Relaxed structures: Ir(111) on TiO2(110) (rutile structure)

The metal film is strained to fit the substrate, and the learned potential PET-MAD placed it. DFT then relaxed the substrate's upper half and the film's two nearest planes, with the rest of the film rigid.

The substrate's slab alone (48 O and 24 Ti atoms), relaxed in r2SCAN+rVV10:
72
Lattice="-6.4818 2.9518 0 -6.4818 -8.8555 0 0 0 28.5888" pbc="T T F"
O -9.721 -5.894 5.5
O -9.721 -2.942 5.5
O -3.239 -2.942 5.5
O -3.239 0.01 5.5
Ti -9.721 -7.364 6.58
O -7.681 -7.371 6.554
O -11.76 -4.42 6.556
Ti -9.721 -4.412 6.58
O -7.681 -4.42 6.554
O -5.279 -4.42 6.556
Ti -3.239 -4.412 6.58
O -7.681 -1.468 6.554
O -5.279 -1.468 6.556
Ti -3.239 -1.46 6.58
O -1.199 -1.468 6.554
O -5.279 1.484 6.556
Ti -6.48 -8.854 6.844
Ti -6.48 -5.902 6.844
Ti -6.48 -2.95 6.844
Ti -6.48 0.002 6.844
O -9.721 -5.902 8.021
O -9.721 -2.95 8.021
O -3.239 -2.95 8.021
O -3.239 0.001 8.021
O -6.481 -8.854 8.69
O -6.481 -5.902 8.69
O -6.481 -2.95 8.69
O -6.481 0.002 8.69
O -8.454 -7.38 9.963
Ti -6.482 -7.38 9.963
Ti -9.723 -5.904 9.963
O -10.991 -4.428 9.963
O -8.454 -4.428 9.963
Ti -6.482 -4.428 9.963
O -4.509 -4.428 9.963
Ti -9.723 -2.952 9.963
Ti -3.241 -2.952 9.963
O -8.454 -1.476 9.963
Ti -6.482 -1.476 9.963
O -4.509 -1.476 9.963
O -1.972 -1.476 9.963
Ti -3.241 0 9.963
Ti -6.482 1.476 9.963
O -4.509 1.476 9.963
O -6.482 -8.854 11.236
O -6.482 -5.902 11.236
O -6.482 -2.95 11.236
O -6.482 0.001 11.236
O -9.722 -5.909 11.905
O -9.722 -2.957 11.905
O -3.24 -2.957 11.905
O -3.24 -0.005 11.905
Ti -6.481 -8.852 13.083
Ti -6.481 -5.9 13.083
Ti -6.481 -2.948 13.083
Ti -6.481 0.004 13.083
Ti -9.722 -7.361 13.347
Ti -9.722 -4.409 13.347
Ti -3.24 -4.409 13.347
Ti -3.24 -1.457 13.347
O -7.682 -7.376 13.371
O -11.761 -4.425 13.37
O -7.682 -4.425 13.371
O -5.279 -4.425 13.37
O -7.682 -1.473 13.371
O -5.279 -1.473 13.37
O -1.2 -1.473 13.371
O -5.279 1.479 13.37
O -9.722 -5.897 14.428
O -9.722 -2.945 14.428
O -3.24 -2.945 14.428
O -3.24 0.007 14.428

The strained film alone (48 Ir atoms), relaxed in r2SCAN+rVV10:
48
Lattice="-6.4818 2.9518 0 -6.4818 -8.8555 0 0 0 28.5888" pbc="T T F"
Ir -5.938 -7.738 16.716
Ir -8.639 -7.492 16.716
Ir -4.318 -5.524 16.716
Ir -7.018 -5.278 16.716
Ir -9.719 -5.032 16.716
Ir -2.697 -3.31 16.716
Ir -5.398 -3.064 16.716
Ir -8.099 -2.818 16.716
Ir -1.077 -1.096 16.716
Ir -3.777 -0.85 16.716
Ir -6.478 -0.604 16.716
Ir -4.858 1.61 16.716
Ir -7.212 -6.833 18.892
Ir -9.913 -6.587 18.892
Ir -5.592 -4.619 18.892
Ir -8.292 -4.373 18.892
Ir -10.993 -4.127 18.892
Ir -3.971 -2.405 18.892
Ir -6.672 -2.159 18.892
Ir -9.373 -1.913 18.892
Ir -2.351 -0.191 18.892
Ir -5.052 0.055 18.892
Ir -7.752 0.301 18.892
Ir -6.132 2.515 18.892
Ir -7.407 -8.388 21.068
Ir -5.786 -6.174 21.068
Ir -8.487 -5.928 21.068
Ir -11.188 -5.682 21.068
Ir -4.166 -3.96 21.068
Ir -6.867 -3.714 21.068
Ir -9.567 -3.468 21.068
Ir -2.545 -1.746 21.068
Ir -5.246 -1.501 21.068
Ir -7.947 -1.255 21.068
Ir -3.626 0.713 21.068
Ir -6.326 0.959 21.068
Ir -5.966 -7.732 23.282
Ir -8.667 -7.486 23.282
Ir -4.346 -5.518 23.282
Ir -7.047 -5.272 23.282
Ir -9.747 -5.026 23.282
Ir -2.725 -3.304 23.282
Ir -5.426 -3.058 23.282
Ir -8.127 -2.812 23.282
Ir -1.105 -1.091 23.282
Ir -3.806 -0.845 23.282
Ir -6.506 -0.599 23.282
Ir -4.886 1.615 23.282
